Relaxed point defects in InBiS2Se (Pnma)

Each is one defect in a periodic cell, named by the atoms that it adds and removes. Nearby atoms may have rearranged, and its site needn't be the most stable one. Unless it was free, the lattice is the bulk crystal's, which may come from another functional.

One S vacancy (Bi12In12S23Se12, charge +2), relaxed in r2SCAN+rVV10:
59
Lattice="-9.3807 -3.9665 0 0 -11.8994 0 0 3.9665 13.295" pbc="T T T"
S -3.227 -10.968 0.267
S -3.198 -6.92 0.32
S -3.209 -2.938 0.279
In -7.755 -14.655 0.409
In -7.719 -7.207 0.421
In -7.954 -10.927 0.58
S -9.348 -12.909 1.526
S -9.324 -8.938 1.527
Bi -4.838 -12.904 2.048
Bi -4.862 -4.972 2.017
Bi -4.821 -8.941 2.112
Se -6.653 -6.918 2.831
Se -6.7 -3.027 2.808
Se -6.581 -10.92 2.876
Se -1.802 -10.975 3.745
Se -1.874 -6.933 3.768
Se -1.801 -2.932 3.759
Bi -0.136 -8.929 4.62
Bi -0.122 -4.959 4.655
Bi -0.057 -1.015 4.852
S -4.692 -8.919 5.115
S -4.718 -4.975 5.12
S -4.688 -1.03 5.106
In -3.267 -10.919 6.002
In -3.257 -6.931 6.049
In -3.273 -3.013 6.025
S -7.866 -10.9 6.346
S -7.875 -6.937 6.407
S -7.882 -2.958 6.375
S -1.52 -8.939 6.9
S -1.526 -4.954 6.918
S -1.525 -0.993 6.979
In -6.133 -8.924 7.238
In -6.104 -0.979 7.236
In -6.122 -4.924 7.262
S -4.687 -10.896 8.126
S -4.713 -6.917 8.159
S -4.681 -2.955 8.158
Bi -9.272 -10.91 8.557
Bi -9.271 -2.935 8.608
Bi -9.247 -6.934 8.707
Se -7.531 -8.953 9.535
Se -7.533 -4.915 9.55
Se -7.523 -0.971 9.504
Se -2.836 -8.94 10.287
Se -2.751 -4.95 10.447
Se -2.763 -0.97 10.451
Bi -4.548 -6.916 11.125
Bi -4.56 0.982 11.223
Bi -4.513 -2.957 11.287
S -0.027 -2.957 11.811
S -0.06 -7.035 11.935
S -0.033 1.129 11.97
In -1.648 2.991 12.618
In -1.456 -4.943 12.793
In -1.442 -0.983 12.79
S -6.145 -8.874 12.965
S -6.087 -5.043 12.989
S -6.258 -0.995 13.02

One S vacancy (Bi12In12S23Se12, charge +1, atomic moments summing to 0.6 μB), relaxed in r2SCAN+rVV10:
59
Lattice="-9.3807 -3.9665 0 0 -11.8994 0 0 3.9665 13.295" pbc="T T T"
S -3.306 -10.848 0.328
S -3.234 -6.931 0.306
S -3.29 -3.042 0.328
In -7.795 -14.665 0.366
In -7.804 -7.19 0.414
In -7.978 -10.924 0.574
S -9.366 -12.918 1.511
S -0.002 -4.994 1.517
Bi -4.833 -12.914 1.994
Bi -4.839 -8.946 2.015
Bi -4.923 -4.981 1.98
Se -6.581 -10.927 2.848
Se -6.747 -6.927 2.814
Se -6.722 -3.009 2.773
Se -1.785 -10.961 3.759
Se -1.862 -6.943 3.777
Se -1.787 -2.927 3.758
Bi -0.109 -8.928 4.649
Bi -0.11 -4.957 4.638
Bi -0.03 -1.004 4.835
S -4.687 -8.918 5.101
S -4.71 -4.973 5.104
S -4.679 -1.023 5.101
In -3.257 -10.911 5.999
In -3.251 -6.937 6.044
In -3.26 -3.006 6.013
S -7.849 -10.9 6.349
S -7.86 -6.934 6.393
S -7.869 -2.957 6.37
S -1.505 -8.935 6.918
S -1.508 -4.949 6.912
S -1.499 -0.992 6.975
In -6.099 -8.924 7.227
In -6.093 -4.936 7.248
In -6.085 -0.964 7.231
S -4.65 -10.887 8.132
S -4.667 -2.949 8.142
S -4.674 -6.932 8.16
Bi -9.259 -10.899 8.583
Bi -9.255 -2.948 8.634
Bi -9.243 -6.938 8.681
Se -7.5 -8.936 9.509
Se -7.503 -4.935 9.52
Se -7.506 -0.968 9.497
Se -2.78 -4.939 10.444
Se -2.791 -0.982 10.444
Se -2.728 -8.93 10.552
Bi -4.524 -6.931 11.181
Bi -4.548 -2.956 11.288
Bi -4.535 1.002 11.263
S -0.059 -6.952 11.842
S -0.036 -2.962 11.796
S -0.036 1.033 11.869
In -1.473 -4.939 12.777
In -1.464 -0.992 12.763
S -6.155 -8.872 12.951
S -6.162 -5.019 12.959
S -6.334 -1.017 13
In -1.438 2.984 12.957

One Se vacancy (Bi12In12S24Se11, charge +2), loosely relaxed in r2SCAN+rVV10:
59
Lattice="-9.3807 -3.9665 0 0 -11.8994 0 0 3.9665 13.295" pbc="T T T"
S -3.215 -11.058 0.342
S -3.191 -6.843 0.309
S -3.081 -2.974 0.261
In -7.933 -14.898 0.423
In -7.878 -10.885 0.648
In -7.865 -6.966 0.636
S -9.255 -12.971 1.562
S -9.317 -8.931 1.564
S -9.219 -4.9 1.562
Bi -4.545 -12.776 1.833
Bi -4.494 -5.148 1.859
Bi -4.75 -8.953 2.001
Se -6.399 -6.919 2.846
Se -6.417 -10.963 2.854
Se -1.976 -10.921 3.809
Se -1.972 -6.931 3.78
Se -1.937 -2.96 3.779
Bi -0.229 -8.926 4.727
Bi -0.212 -4.952 4.654
Bi -0.21 -0.996 4.704
S -4.817 -4.91 5.146
S -4.821 -1.081 5.139
S -4.756 -8.923 5.176
In -3.395 -10.961 6.058
In -3.367 -6.91 6.068
In -3.343 -2.986 6.081
S -7.933 -10.895 6.311
S -7.939 -6.936 6.331
S -7.954 -2.949 6.334
S -1.609 -4.957 6.931
S -1.609 -1 6.949
S -1.613 -8.907 6.953
In -6.204 -4.927 7.25
In -6.195 -0.976 7.246
In -6.174 -8.905 7.257
S -4.764 -10.9 8.19
S -4.762 -6.888 8.222
S -4.769 -2.964 8.233
Bi -9.331 -10.899 8.541
Bi -9.324 -6.931 8.569
Bi -9.336 -2.945 8.599
Se -7.586 -8.916 9.488
Se -7.614 -4.944 9.489
Se -7.595 -0.969 9.493
Se -2.746 -8.912 10.428
Se -2.721 -1.006 10.428
Se -2.822 -4.952 10.58
Bi -4.583 -6.978 11.187
Bi -4.581 -2.921 11.172
Bi -4.478 0.994 11.248
S -0.048 -6.932 11.74
S -9.297 -6.92 11.834
S -9.266 -2.933 11.819
In -1.244 -4.907 12.738
In -1.301 -0.94 12.705
In -1.345 2.939 12.745
S -6.131 -4.981 13.01
S -6.166 -9.065 13.082
S -6.121 -0.882 13.101

One Se vacancy (Bi12In12S24Se11, charge -2), relaxed in r2SCAN+rVV10:
59
Lattice="-9.3807 -3.9665 0 0 -11.8994 0 0 3.9665 13.295" pbc="T T T"
S -2.901 -7.014 0.223
S -2.865 -3.011 0.22
S -2.926 -10.881 0.318
In -7.735 -6.951 0.613
In -7.815 -10.898 0.681
In -7.88 -14.816 0.996
S -9.358 -12.795 1.646
S -9.26 -8.878 1.559
S -9.194 -4.991 1.678
Bi -4.668 -8.939 1.945
Bi -4.502 -4.761 1.922
Bi -5.435 -1.752 2.096
Se -6.438 -10.776 2.849
Se -6.305 -6.801 2.762
Se -2.056 -10.91 3.779
Se -2.056 -6.921 3.76
Se -2.053 -2.98 3.765
Bi -0.245 -4.952 4.544
Bi -0.307 -8.895 4.65
Bi -0.301 -1.001 4.681
S -4.909 -4.916 5.136
S -4.969 -1.077 5.132
S -4.861 -8.91 5.152
In -3.499 -10.941 6.01
In -3.455 -6.91 6.053
In -3.461 -2.988 6.068
S -8.053 -10.902 6.306
S -8.065 -6.933 6.305
S -8.078 -2.992 6.301
S -1.697 -8.915 6.932
S -1.662 -4.962 6.867
S -1.746 -0.999 6.918
In -6.268 -8.899 7.248
In -6.275 -4.944 7.256
In -6.272 -0.981 7.272
S -4.831 -10.89 8.163
S -4.838 -6.918 8.185
S -4.845 -2.969 8.206
Bi -0.133 -6.919 8.515
Bi -0.103 -2.989 8.585
Bi -0.088 1.011 8.57
Se -7.727 -8.927 9.437
Se -7.731 -4.949 9.441
Se -7.738 -0.969 9.439
Se -2.519 -4.995 10.334
Se -2.561 -8.91 10.438
Se -2.585 -0.998 10.355
Bi -4.331 -6.973 11.424
Bi -4.321 -2.97 11.352
Bi -4.385 0.997 11.393
S -9.128 -6.914 11.863
S -9.138 -2.9 11.858
S -9.022 -10.884 12.018
In -1.24 -4.976 12.689
In -1.232 -0.966 12.682
S -5.914 -8.914 12.816
In -1.189 3.06 12.773
S -5.99 -4.945 12.945
S -5.835 -1.021 12.9

One Se vacancy (Bi12In12S24Se11, charge +1, atomic moments summing to 0.6 μB), relaxed in r2SCAN+rVV10:
59
Lattice="-9.3807 -3.9665 0 0 -11.8994 0 0 3.9665 13.295" pbc="T T T"
S -3.154 -11.013 0.338
S -3.142 -6.864 0.327
S -3.05 -2.973 0.258
In -7.888 -14.884 0.382
In -7.871 -10.929 0.648
In -7.852 -6.95 0.637
S -9.229 -12.994 1.57
S -9.273 -8.941 1.572
S -9.185 -4.878 1.566
Bi -4.681 -13.036 1.956
Bi -4.728 -8.96 1.979
Bi -4.655 -4.89 1.969
Se -6.409 -10.995 2.836
Se -6.396 -6.899 2.832
Se -1.977 -10.909 3.791
Se -1.97 -6.931 3.768
Se -1.947 -2.962 3.773
Bi -0.206 -4.957 4.644
Bi -0.228 -8.918 4.691
Bi -0.217 -0.986 4.681
S -4.781 -8.931 5.15
S -4.821 -4.906 5.122
S -4.821 -1.06 5.13
In -3.392 -10.937 6.047
In -3.384 -6.923 6.047
In -3.359 -2.981 6.08
S -7.952 -10.89 6.303
S -7.961 -6.925 6.326
S -7.966 -2.96 6.329
S -1.619 -8.914 6.935
S -1.625 -4.951 6.909
S -1.622 -0.991 6.93
In -6.184 -8.894 7.246
In -6.204 -0.982 7.244
In -6.2 -4.922 7.252
S -4.774 -10.899 8.175
S -4.77 -6.893 8.183
S -4.78 -2.952 8.21
Bi -9.351 -10.894 8.543
Bi -9.343 -6.925 8.571
Bi -9.356 -2.951 8.593
Se -7.605 -8.911 9.471
Se -7.627 -4.944 9.489
Se -7.622 -0.968 9.48
Se -2.711 -8.915 10.428
Se -2.693 -1.013 10.432
Se -2.8 -4.951 10.526
Bi -4.438 0.991 11.238
Bi -4.512 -6.967 11.313
Bi -4.518 -2.933 11.313
S -0.04 -6.912 11.729
S -9.266 -2.941 11.847
S -9.297 -6.956 11.861
In -1.301 -0.976 12.739
In -1.332 -4.935 12.784
In -1.327 2.972 12.76
S -6.134 -9.066 13.037
S -6.103 -4.979 12.992
S -6.111 -0.893 13.042

One Se vacancy (Bi12In12S24Se11, charge -1, atomic moments summing to 0.7 μB), relaxed in r2SCAN+rVV10:
59
Lattice="-9.3807 -3.9665 0 0 -11.8994 0 0 3.9665 13.295" pbc="T T T"
S -2.938 -10.889 0.288
S -2.962 -6.992 0.269
S -2.96 -2.969 0.285
In -7.836 -10.886 0.631
In -7.736 -6.948 0.623
In -7.715 -14.805 0.923
S -9.284 -12.837 1.636
S -9.229 -8.9 1.595
S -9.108 -4.948 1.697
Bi -5.179 -13.4 1.908
Bi -4.586 -9.029 1.875
Bi -4.602 -4.926 1.951
Se -6.373 -10.97 2.771
Se -6.287 -6.967 2.784
Se -2.063 -10.906 3.771
Se -2.074 -6.917 3.767
Se -2.056 -2.968 3.765
Bi -0.283 -4.94 4.63
Bi -0.323 -8.902 4.653
Bi -0.305 -0.995 4.68
S -4.936 -4.913 5.141
S -4.954 -1.066 5.135
S -4.888 -8.946 5.159
In -3.494 -10.943 6.028
In -3.491 -6.93 6.037
In -3.474 -2.983 6.064
S -8.062 -10.89 6.31
S -8.071 -6.927 6.302
S -8.075 -2.969 6.3
S -1.714 -8.908 6.929
S -1.704 -4.955 6.895
S -1.749 -0.985 6.927
In -6.269 -8.906 7.264
In -6.274 -4.929 7.274
In -6.274 -0.981 7.272
S -4.836 -10.895 8.191
S -4.841 -6.912 8.19
S -4.842 -2.958 8.219
Bi -0.114 -6.923 8.528
Bi -0.1 1.019 8.543
Bi -0.105 -2.975 8.566
Se -7.737 -8.91 9.442
Se -7.744 -4.937 9.445
Se -7.743 -0.972 9.442
Se -2.518 -4.932 10.366
Se -2.601 -0.983 10.42
Se -2.554 -8.911 10.462
Bi -4.335 -2.971 11.333
Bi -4.365 1.023 11.345
Bi -4.337 -6.937 11.353
S -9.198 -6.901 11.857
S -9.179 -2.921 11.889
S -9.025 -10.891 11.999
S -5.958 -8.817 12.728
In -1.207 -4.998 12.713
In -1.251 -0.957 12.752
In -1.158 3.057 12.812
S -5.996 -4.971 12.94
S -5.925 -1.018 12.949

One Bi vacancy (Bi11In12S24Se12, charge -3), relaxed in r2SCAN+rVV10:
59
Lattice="-9.3807 -3.9665 0 0 -11.8994 0 0 3.9665 13.295" pbc="T T T"
S -3.155 -10.88 0.35
S -3.162 -6.931 0.298
S -3.151 -2.998 0.321
In -7.882 -14.812 0.566
In -7.898 -10.992 0.57
In -7.971 -6.965 0.584
S -0.018 -8.946 1.51
S -9.367 -4.973 1.504
S -0.002 -4.987 1.489
Bi -4.957 -9.091 2.112
Bi -4.949 -4.793 2.089
Se -6.669 -10.954 2.898
Se -6.596 -6.937 2.869
Se -6.657 -2.924 2.885
Se -1.845 -10.907 3.785
Se -1.833 -6.957 3.786
Se -1.826 -2.979 3.786
Bi -0.021 -4.982 4.512
Bi -0.028 -0.968 4.528
Bi -0.061 -8.943 4.606
S -4.637 -8.942 5.116
S -4.641 -4.969 5.121
S -4.675 -1.019 5.116
In -3.255 -10.976 6.052
In -3.207 -6.944 6.073
In -3.23 -2.951 6.051
S -7.866 -10.909 6.33
S -7.876 -6.93 6.32
S -7.865 -2.983 6.344
S -1.465 -8.943 6.924
S -1.441 -4.968 6.898
S -1.444 -0.988 6.902
In -6.112 -8.904 7.19
In -6.098 -4.959 7.205
In -6.037 -0.978 7.22
S -4.679 -6.937 8.13
S -4.676 -10.853 8.154
S -4.668 -2.998 8.158
Bi -9.278 -10.901 8.58
Bi -9.3 -6.942 8.609
Bi -9.258 -2.983 8.609
Se -7.542 -8.917 9.443
Se -7.507 -4.972 9.476
Se -7.49 -0.988 9.455
Se -2.824 -4.969 10.426
Se -2.82 -0.979 10.409
Se -2.858 -8.913 10.486
Bi -4.499 -2.966 11.338
Bi -4.625 -6.978 11.503
Bi -4.621 1.045 11.471
S -0.014 -6.949 11.797
S -0.025 -2.946 11.793
S -0.007 1.022 11.781
In -1.478 -4.965 12.726
In -1.494 -0.966 12.728
S -6.249 -8.926 12.794
In -1.476 2.991 12.769
S -6.212 -4.965 13.021
S -6.206 -0.981 13.016

One Bi vacancy (Bi11In12S24Se12, charge -2, atomic moments summing to 0.6 μB), relaxed in r2SCAN+rVV10:
59
Lattice="-9.3807 -3.9665 0 0 -11.8994 0 0 3.9665 13.295" pbc="T T T"
S -3.158 -10.891 0.339
S -3.173 -6.94 0.301
S -3.147 -3.009 0.311
In -7.916 -14.846 0.56
In -7.905 -11 0.557
In -7.957 -6.967 0.575
S -9.363 -8.959 1.507
S -0.009 -8.949 1.513
S -9.365 -4.986 1.51
Bi -4.895 -4.814 2.041
Bi -4.908 -9.06 2.069
Se -6.62 -2.932 2.841
Se -6.677 -10.891 2.904
Se -6.568 -6.93 2.853
Se -1.845 -10.904 3.786
Se -1.839 -6.951 3.791
Se -1.846 -2.977 3.778
Bi -0.078 -8.936 4.632
Bi -0.06 -4.965 4.575
Bi -0.064 -0.981 4.578
S -4.646 -8.93 5.115
S -4.655 -4.97 5.113
S -4.717 -0.997 5.087
In -3.274 -10.961 6.035
In -3.259 -2.952 6.028
In -3.218 -6.942 6.07
S -7.866 -10.89 6.342
S -7.866 -6.932 6.329
S -7.868 -2.982 6.334
S -1.469 -8.935 6.935
S -1.464 -4.956 6.916
S -1.481 -0.995 6.903
In -6.098 -8.903 7.205
In -6.096 -4.951 7.206
In -6.062 -0.964 7.206
S -4.677 -6.927 8.136
S -4.673 -2.97 8.137
S -4.672 -10.866 8.15
Bi -9.275 -10.898 8.595
Bi -9.278 -6.937 8.606
Bi -9.258 -2.979 8.601
Se -7.521 -8.915 9.467
Se -7.502 -4.959 9.477
Se -7.499 -0.989 9.454
Se -2.836 -4.97 10.434
Se -2.819 -0.997 10.418
Se -2.845 -8.917 10.482
Bi -4.523 -2.968 11.343
Bi -4.586 1.016 11.432
Bi -4.599 -6.967 11.468
S -0.019 -6.95 11.785
S -0.036 -2.964 11.793
S -0.004 1.009 11.778
In -1.482 -4.982 12.74
In -1.476 -0.97 12.738
In -1.463 2.979 12.766
S -6.207 -8.941 12.924
S -6.204 -4.978 13.015
S -6.201 -0.993 12.999

One In vacancy (Bi12In11S24Se12, charge -3), relaxed in r2SCAN+rVV10:
59
Lattice="-9.3807 -3.9665 0 0 -11.8994 0 0 3.9665 13.295" pbc="T T T"
S -2.937 -10.838 0.297
S -2.951 -7 0.305
S -3.05 -2.995 0.319
In -7.87 -10.996 0.673
In -7.904 -6.974 0.678
S -9.233 -12.906 1.611
S -9.275 -8.979 1.598
S -9.253 -5.034 1.61
Bi -4.626 -8.927 1.917
Bi -4.752 -4.88 1.92
Bi -4.747 -13.005 1.973
Se -6.598 -2.987 2.431
Se -6.371 -10.903 2.816
Se -6.398 -6.957 2.816
Se -2.038 -10.9 3.729
Se -2.052 -6.897 3.817
Se -2.061 -3.014 3.79
Bi -0.291 -1.023 4.415
Bi -0.254 -8.881 4.458
Bi -0.216 -4.989 4.786
S -4.789 -8.934 5.144
S -4.781 -0.993 5.146
S -4.823 -4.966 5.181
In -3.354 -10.884 6.123
In -3.405 -6.975 6.144
In -3.399 -2.977 6.12
S -7.984 -2.957 6.242
S -8.028 -10.864 6.252
S -8.03 -6.945 6.3
S -1.651 -8.956 6.889
S -1.635 -0.991 6.887
S -1.681 -4.942 6.974
In -6.319 -0.898 7.15
In -6.337 -9.001 7.151
In -6.209 -4.909 7.268
S -4.85 -10.889 8.197
S -4.879 -6.966 8.203
S -4.851 -2.894 8.209
Bi -0.065 1.046 8.419
Bi -0.077 -2.962 8.549
Bi -0.147 -6.9 9.292
Se -7.715 -4.928 9.413
Se -7.661 -1.022 9.432
Se -7.655 -8.865 9.463
Se -2.487 -4.952 10.377
Se -2.655 -8.96 10.503
Se -2.686 -0.962 10.466
Bi -4.377 -6.926 11.384
Bi -4.396 -2.971 11.41
Bi -4.524 0.983 11.447
S -9.182 -6.902 11.843
S -9.072 -10.915 11.882
S -9.236 -2.967 11.858
In -1.178 -4.989 12.745
In -1.269 -0.997 12.747
S -5.936 -1.159 12.841
In -1.183 3.047 12.779
S -5.908 -8.751 12.87
S -6.029 -4.954 12.986

One In vacancy (Bi12In11S24Se12, charge -2, atomic moments summing to 0.6 μB), relaxed in r2SCAN+rVV10:
59
Lattice="-9.3807 -3.9665 0 0 -11.8994 0 0 3.9665 13.295" pbc="T T T"
S -2.936 -10.864 0.307
S -2.973 -6.949 0.324
S -3.055 -2.982 0.299
In -7.828 -10.99 0.65
In -7.9 -6.996 0.676
S -9.136 -12.957 1.631
S -9.258 -9.002 1.605
S -9.21 -5.022 1.612
Bi -4.788 -4.885 1.792
Bi -4.728 -12.933 1.916
Bi -4.599 -8.91 1.918
Se -6.656 -2.907 2.576
Se -6.347 -10.873 2.813
Se -6.374 -6.952 2.799
Se -2.03 -10.896 3.742
Se -2.04 -6.932 3.808
Se -2.061 -3.018 3.776
Bi -0.302 -1.029 4.448
Bi -0.251 -8.897 4.636
Bi -0.241 -4.995 4.769
S -4.807 -8.933 5.144
S -4.882 -4.931 5.144
S -4.823 -1.019 5.135
In -3.38 -10.902 6.09
In -3.431 -6.953 6.104
In -3.417 -2.986 6.102
S -8.047 -10.878 6.29
S -8.037 -6.956 6.294
S -8.015 -2.956 6.27
S -1.681 -8.952 6.925
S -1.656 -0.999 6.886
S -1.717 -4.947 6.959
In -6.328 -8.988 7.164
In -6.317 -0.911 7.17
In -6.208 -4.912 7.276
S -4.842 -10.893 8.184
S -4.861 -6.951 8.191
S -4.851 -2.904 8.214
Bi -0.076 -2.968 8.527
Bi -0.082 1.026 8.459
Bi -0.103 -6.91 9.239
Se -7.722 -4.942 9.415
Se -7.662 -1.038 9.446
Se -7.642 -8.855 9.47
Se -2.516 -4.94 10.432
Se -2.627 -8.949 10.493
Se -2.664 -0.968 10.453
Bi -4.365 -6.926 11.374
Bi -4.399 -2.96 11.391
Bi -4.481 0.989 11.38
S -9.059 -10.918 11.859
S -9.197 -6.916 11.856
S -9.23 -2.983 11.859
In -1.127 -5.02 12.759
S -6.008 -1.108 12.804
In -1.27 -0.996 12.757
In -1.144 3.046 12.772
S -5.93 -8.788 12.882
S -6.007 -4.952 12.976

One interstitial S atom (Bi12In12S25Se12, charge -2), loosely relaxed in r2SCAN+rVV10:
61
Lattice="-9.3807 -3.9665 0 0 -11.8994 0 0 3.9665 13.295" pbc="T T T"
S -2.926 -2.887 0.064
S -3.045 -6.899 0.229
S -3.027 -10.916 0.252
In -7.785 -14.866 0.577
In -7.862 -10.88 0.623
In -7.899 -7.009 0.627
S -0.074 -4.967 1.288
S -9.248 -12.901 1.543
S -9.235 -4.968 1.505
Bi -4.519 -4.851 1.793
Bi -4.593 -12.933 1.947
Bi -4.567 -8.887 1.88
Se -6.222 -6.775 2.674
Se -6.289 -10.953 2.77
Se -6.389 -2.98 2.796
S -7.74 -8.796 3.598
Se -1.96 -10.958 3.761
Se -2.059 -7.026 3.761
Se -2.053 -2.982 3.767
Bi -0.243 -8.93 4.605
Bi -0.226 -1.098 4.601
Bi -0.365 -5.02 4.93
S -4.762 -8.954 5.144
S -4.799 -1.025 5.146
S -4.819 -5.008 5.161
In -3.369 -10.946 6.056
In -3.392 -6.957 6.123
In -3.399 -3.033 6.109
S -8.054 -10.941 6.348
S -7.984 -3.013 6.271
S -8.049 -6.957 6.38
S -1.602 -8.968 6.903
S -1.607 -1.036 6.891
In -6.278 -8.953 7.15
In -6.229 -4.978 7.249
In -6.223 -0.982 7.215
S -1.942 -5.001 7.364
S -4.802 -10.896 8.15
S -4.881 -6.991 8.205
S -4.853 -2.96 8.203
Bi -9.347 -2.982 8.539
Bi -0.069 -6.952 8.606
Bi -0.02 -3.011 8.643
Se -7.636 -8.977 9.422
Se -7.62 -0.999 9.424
Se -7.634 -4.96 9.482
Se -2.649 -8.832 10.318
Se -2.72 -0.997 10.28
Se -2.736 -4.929 10.505
Bi -4.44 1.064 11.243
Bi -4.458 -6.938 11.296
Bi -4.501 -2.945 11.319
S -9.174 -7.03 11.738
S -9.126 -2.854 11.698
S -9.223 -10.863 11.804
In -1.189 -0.941 12.402
In -1.251 3.001 12.637
In -1.288 -4.938 12.732
S -6.041 -4.938 12.945
S -5.968 -0.873 12.871
S -6.02 -8.939 12.951

One interstitial Se atom (Bi12In12S24Se13, charge -2), loosely relaxed in r2SCAN+rVV10:
61
Lattice="-9.3807 -3.9665 0 0 -11.8994 0 0 3.9665 13.295" pbc="T T T"
S -3.357 -6.923 0.297
S -3.37 -2.939 0.382
In -8.145 -14.862 0.524
In -8.131 -10.926 0.524
In -8.145 -6.963 0.532
S -0.22 -8.933 1.383
S -0.188 -4.989 1.446
S -0.189 -0.993 1.426
Bi -4.901 -8.99 2.013
Bi -5.017 -4.972 2.035
Bi -5.017 -12.916 2.133
Se -2.759 -11.021 2.388
Se -6.784 -10.895 2.874
Se -6.792 -6.946 2.861
Se -6.857 -3.053 2.893
Se -1.679 -2.944 3.822
Se -1.629 -7.006 3.86
Se -1.399 -10.825 4.311
Bi -8.952 -12.704 4.728
Bi -9.363 -8.93 4.721
Bi -9.118 -5.087 4.713
S -4.505 -8.994 5.11
S -4.527 -4.976 5.055
S -4.52 -0.957 5.115
In -3.076 -6.987 6.031
In -3.107 -2.982 6.036
In -3.121 -10.905 6.269
S -7.694 -2.977 6.297
S -7.72 -10.872 6.35
S -7.708 -6.977 6.365
S -1.383 -4.947 6.991
S -1.3 -1.068 7.043
In -5.967 -8.906 7.204
In -5.965 -4.912 7.188
In -6.003 -1.012 7.213
S -1.418 -8.925 7.311
S -4.548 -6.92 8.067
S -4.543 -2.933 8.101
S -4.654 -10.929 8.198
Bi -9.258 -2.963 8.594
Bi -9.216 -10.96 8.67
Bi -9.123 -6.93 8.693
Se -7.346 -8.945 9.511
Se -7.369 -4.939 9.482
Se -7.435 -1.031 9.49
Se -3.095 -8.957 10.428
Se -3.044 -4.916 10.354
Se -3.051 -0.953 10.488
Bi -4.904 -6.922 11.054
Bi -4.777 -2.961 11.377
Bi -4.798 1.022 11.452
S -0.139 -6.941 11.65
S -0.173 -2.931 11.683
S -0.194 1.023 11.705
In -1.614 -4.959 12.573
In -1.622 3.026 12.621
In -1.619 -0.961 12.681
S -6.377 -8.907 13.024
S -6.379 -4.959 12.988
S -6.378 -0.998 13.01
S -3.424 -6.882 13.263

One interstitial Bi atom (Bi13In12S24Se12, charge +5), loosely relaxed in r2SCAN+rVV10:
61
Lattice="-9.3807 -3.9665 0 0 -11.8994 0 0 3.9665 13.295" pbc="T T T"
S -4.114 -10.258 0.195
S -3.169 -6.832 0.231
S -3.046 -2.807 0.264
In -7.791 -14.863 0.354
In -7.718 -10.766 0.384
In -7.809 -6.994 0.59
Bi -1.759 -11.143 1.488
S -0.199 -9.11 1.466
S -9.222 -8.941 1.492
S -9.281 -4.981 1.5
Bi -4.781 -4.928 1.998
Bi -4.987 -12.878 2.09
Bi -4.933 -8.891 2.738
Se -6.646 -2.986 2.819
Se -6.788 -10.944 2.9
Se -6.643 -6.782 2.952
Se -1.833 -6.982 3.75
Se -1.83 -2.962 3.783
Se -1.788 -10.904 4.117
Bi -0.129 -4.961 4.666
Bi -9.376 -12.79 4.804
Bi -0.017 -1.127 4.842
S -4.661 -4.998 5.105
S -4.68 -0.967 5.17
S -4.642 -8.993 5.313
In -3.134 -6.887 6.046
In -3.265 -3 6.032
S -7.855 -2.961 6.339
In -3.279 -11.05 6.373
S -7.899 -10.923 6.397
S -7.881 -6.991 6.37
S -1.51 -4.97 6.934
S -1.507 -8.961 6.96
S -1.503 -1.038 7.004
In -6.119 -4.898 7.156
In -6.251 -8.968 7.308
In -6.153 -1.02 7.261
S -4.722 -6.963 8.056
S -4.684 -2.955 8.148
S -4.826 -10.902 8.285
Bi -9.196 -3.008 8.619
Bi -9.315 -10.943 8.65
Bi -9.254 -6.948 8.68
Se -7.433 -4.996 9.434
Se -7.55 -0.989 9.545
Se -7.584 -8.96 9.591
Se -2.756 -8.96 10.273
Se -2.763 -4.895 10.292
Se -2.713 -0.901 10.419
Bi -4.561 -6.935 10.702
Bi -4.498 -2.859 11.119
Bi -4.499 1.023 11.287
S -9.297 -6.814 11.745
S -9.103 -3.223 11.741
S -0.228 -6.963 11.867
In -1.164 2.611 12.361
In -1.45 -4.628 12.56
In -1.454 -0.99 12.826
S -6.253 -8.912 13.001
S -5.811 -5.129 12.993
S -6.164 -1.023 12.993

One interstitial Bi atom (Bi13In12S24Se12, charge +3), loosely relaxed in r2SCAN+rVV10:
61
Lattice="-9.3807 -3.9665 0 0 -11.8994 0 0 3.9665 13.295" pbc="T T T"
S -3.298 -10.885 0.304
S -3.277 -6.954 0.293
In -8.085 -10.764 0.385
S -3.432 -2.962 0.393
In -7.991 -15.071 0.467
In -8.217 -6.93 0.51
S -0.099 -8.956 1.203
S -0.205 -4.981 1.432
S -0.196 -0.972 1.437
Bi -4.995 -12.881 1.971
Bi -4.907 -4.979 1.972
Bi -5.527 -8.934 2.185
Bi -2.412 -8.886 2.228
Se -6.709 -2.993 2.819
Se -7.006 -11.049 2.88
Se -6.944 -6.797 2.926
Se -1.579 -10.957 3.928
Se -1.588 -2.984 3.85
Se -1.573 -6.892 3.96
Bi -9.174 -8.818 4.843
Bi -9.193 -5.047 4.832
Bi -9.175 -12.912 5.042
S -4.56 -8.949 5.089
S -4.524 -4.974 5.104
S -4.545 -1.018 5.08
In -3.083 -2.98 6.021
In -3.15 -10.953 6.059
In -3.144 -6.955 6.09
S -7.671 -10.927 6.397
S -7.695 -6.948 6.368
S -7.699 -2.967 6.43
S -1.32 -4.984 6.99
S -1.344 -1.001 6.98
S -1.42 -8.934 7.066
In -5.891 -4.911 7.24
In -5.915 -0.991 7.238
In -5.913 -8.938 7.274
S -4.501 -2.949 8.149
S -4.525 -10.897 8.156
S -4.572 -6.936 8.159
Bi -9.146 -6.941 8.635
Bi -9.09 -10.936 8.674
Bi -9.116 -2.986 8.756
Se -7.376 -8.917 9.509
Se -7.339 -4.977 9.488
Se -7.316 -1.021 9.529
Se -2.968 -4.989 10.301
Se -3.037 -8.915 10.497
Se -3.004 -0.941 10.472
Bi -4.674 -2.976 11.207
Bi -4.72 -6.905 11.326
Bi -4.775 1.005 11.371
S -0.019 -7.036 11.633
S -0.11 -2.823 11.586
S -0.219 1.033 11.689
In -1.29 -4.95 12.229
In -1.64 -0.945 12.703
In -1.603 3.022 12.684
S -6.417 -8.882 13.007
S -6.443 -4.886 12.995
S -6.294 -1.097 13.006
